Relaxed structures: R-3m TlBiS2(01-12) on R-3m NaInSe2(10-14)

2 cells of TlBiS2(01-12) on 2 of NaInSe2(10-14), with [01-1-1] along [1-210]; the film is strained by +3.1% and +1.1% in the plane and −1.9% along its normal. The learned potential PET-MAD placed the film on the substrate, for up to three pairs of terminations. DFT then relaxed up to 6 Å on each side of the interface, with the rest of the substrate held and the rest of the film rigid, and the same atoms of each slab alone.

The interface (14 Bi, 16 In, 16 Na, 28 S, 32 Se and 14 Tl atoms), relaxed in r2SCAN+rVV10:
120
Lattice="7.959 0 0 0 8.2879 0 0 0 60.48" pbc="T T F"
Se 0.006 5.413 7.535
Se 3.986 5.413 7.535
Na 1.995 3.137 7.748
Na 5.975 3.137 7.748
Se 3.978 0.827 7.863
Se 7.958 0.827 7.863
In 1.994 7.156 8.033
In 5.974 7.156 8.033
In 0 0.967 10.626
In 3.98 0.967 10.626
Na 0 5.081 10.567
Na 3.98 5.081 10.567
Se 1.99 2.865 10.732
Se 5.97 2.865 10.732
Se 1.989 7.309 10.683
Se 5.969 7.309 10.683
Se 0 0.954 13.414
Se 3.98 0.954 13.414
In 1.99 2.878 13.513
In 5.969 2.878 13.513
Na 1.99 7.022 13.513
Na 5.969 7.022 13.513
Se 0 4.801 13.612
Se 3.98 4.801 13.612
Se 1.99 2.865 16.282
Se 5.969 2.865 16.282
Na 0 0.645 16.381
Na 3.98 0.645 16.381
In 0 4.789 16.381
In 3.98 4.789 16.381
Se 1.99 6.712 16.48
Se 5.969 6.712 16.48
Na 1.99 2.556 19.249
Na 5.969 2.556 19.249
Se 0 4.776 19.15
Se 3.98 4.776 19.15
In 1.99 6.699 19.249
In 5.969 6.699 19.249
Se 0 0.335 19.348
Se 3.98 0.335 19.348
Se 1.99 6.687 22.019
Se 5.969 6.687 22.019
In 0 0.322 22.117
In 3.98 0.322 22.117
Na 0 4.466 22.117
Na 3.98 4.466 22.117
Se 1.99 2.246 22.216
Se 5.969 2.246 22.216
Se 3.982 0.316 24.904
Se 7.955 0.328 24.879
Se 7.945 4.169 24.925
In 2.003 2.24 24.995
In 5.958 2.232 25.015
Na 2.001 6.383 24.993
Se 4 4.153 25.129
Na 5.964 6.387 25.082
In 0.012 4.262 27.56
Na 0.003 0.019 27.807
Na 4.024 0.019 27.826
Se 1.928 2.292 27.759
Se 6.04 2.3 27.828
In 4.004 4.223 27.94
Se 1.955 6.078 27.904
Se 6.078 6.051 28.143
S 3.745 4.09 30.495
S 3.812 8.251 30.499
Tl 1.634 1.979 31.007
Tl 1.575 6.209 30.989
Bi 5.401 6.206 31.441
Bi 5.431 1.975 31.5
S 6.897 4.085 32.85
S 6.88 8.249 32.809
S 3.649 2.042 33.392
S 3.654 6.16 33.412
Tl 0.656 2.042 34.675
Tl 0.706 6.142 34.655
Bi 4.877 4.108 34.843
Bi 4.845 8.228 34.879
S 6.018 2.031 36.413
S 6.018 6.175 36.413
S 2.63 4.084 36.55
S 2.63 8.228 36.55
Bi 3.761 2.027 38.142
Tl 7.742 4.098 38.144
Bi 3.761 6.171 38.142
Tl 7.742 8.242 38.144
S 4.896 4.103 39.73
S 4.896 8.247 39.73
S 1.508 2.012 39.867
S 1.508 6.156 39.867
Tl 6.62 2.026 41.461
Bi 2.639 4.099 41.459
Tl 6.62 6.17 41.461
Bi 2.639 8.243 41.459
S 3.774 2.031 43.047
S 3.774 6.175 43.047
S 0.386 4.084 43.184
S 0.386 8.228 43.184
Bi 1.518 2.027 44.776
Tl 5.498 4.098 44.778
Bi 1.518 6.171 44.776
Tl 5.498 8.242 44.778
S 2.652 4.103 46.364
S 2.652 8.247 46.364
S 7.223 2.012 46.502
S 7.223 6.156 46.502
Bi 0.26 4.093 48.1
Bi 0.26 8.236 48.1
Tl 4.378 2.021 48.195
Tl 4.378 6.165 48.195
S 6.112 4.088 49.725
S 6.112 8.232 49.725
S 1.414 2.013 49.85
S 1.414 6.157 49.85
Bi 7.328 2.014 51.496
Bi 7.328 6.158 51.496
Tl 2.895 4.091 51.669
Tl 2.895 8.235 51.669
S 0.361 4.088 52.916
S 0.361 8.232 52.916

The strained slab of R-3m TlBiS2(01-12) alone (14 Bi, 28 S and 14 Tl atoms), relaxed in r2SCAN+rVV10:
56
Lattice="7.959 0 0 0 8.2879 0 0 0 36" pbc="T T F"
S 4.897 4.098 6.582
S 4.896 8.242 6.582
Tl 2.392 4.102 7.833
Tl 2.393 8.246 7.833
Bi 5.918 2.034 7.988
Bi 5.918 6.178 7.988
S 3.853 2.028 9.629
S 3.853 6.172 9.629
S 7.126 4.092 9.757
S 7.126 8.236 9.757
Tl 0.909 2.021 11.285
Tl 0.909 6.165 11.285
Bi 5.004 4.097 11.376
Bi 5.004 8.241 11.376
S 6.006 2.028 12.955
S 6.006 6.171 12.955
S 2.618 4.081 13.092
S 2.618 8.225 13.092
Bi 3.749 2.024 14.684
Tl 7.731 4.094 14.686
Bi 3.749 6.168 14.684
Tl 7.731 8.238 14.686
S 4.884 4.099 16.273
S 4.884 8.243 16.273
S 1.496 2.009 16.41
S 1.496 6.153 16.41
Tl 6.609 2.022 18.003
Bi 2.628 4.096 18.001
Tl 6.609 6.166 18.003
Bi 2.628 8.24 18.001
S 3.762 2.028 19.59
S 3.762 6.171 19.59
S 0.374 4.081 19.727
S 0.374 8.225 19.727
Bi 1.506 2.024 21.319
Tl 5.487 4.094 21.321
Bi 1.506 6.168 21.319
Tl 5.487 8.238 21.321
S 2.64 4.099 22.907
S 2.64 8.243 22.907
S 7.211 2.009 23.044
S 7.211 6.153 23.044
Bi 0.248 4.089 24.642
Bi 0.248 8.233 24.642
Tl 4.366 2.018 24.737
Tl 4.366 6.162 24.737
S 6.1 4.085 26.267
S 6.1 8.229 26.267
S 1.402 2.009 26.392
S 1.402 6.153 26.392
Bi 7.316 2.011 28.038
Bi 7.316 6.154 28.038
Tl 2.883 4.087 28.211
Tl 2.883 8.231 28.211
S 0.349 4.085 29.458
S 0.349 8.228 29.458
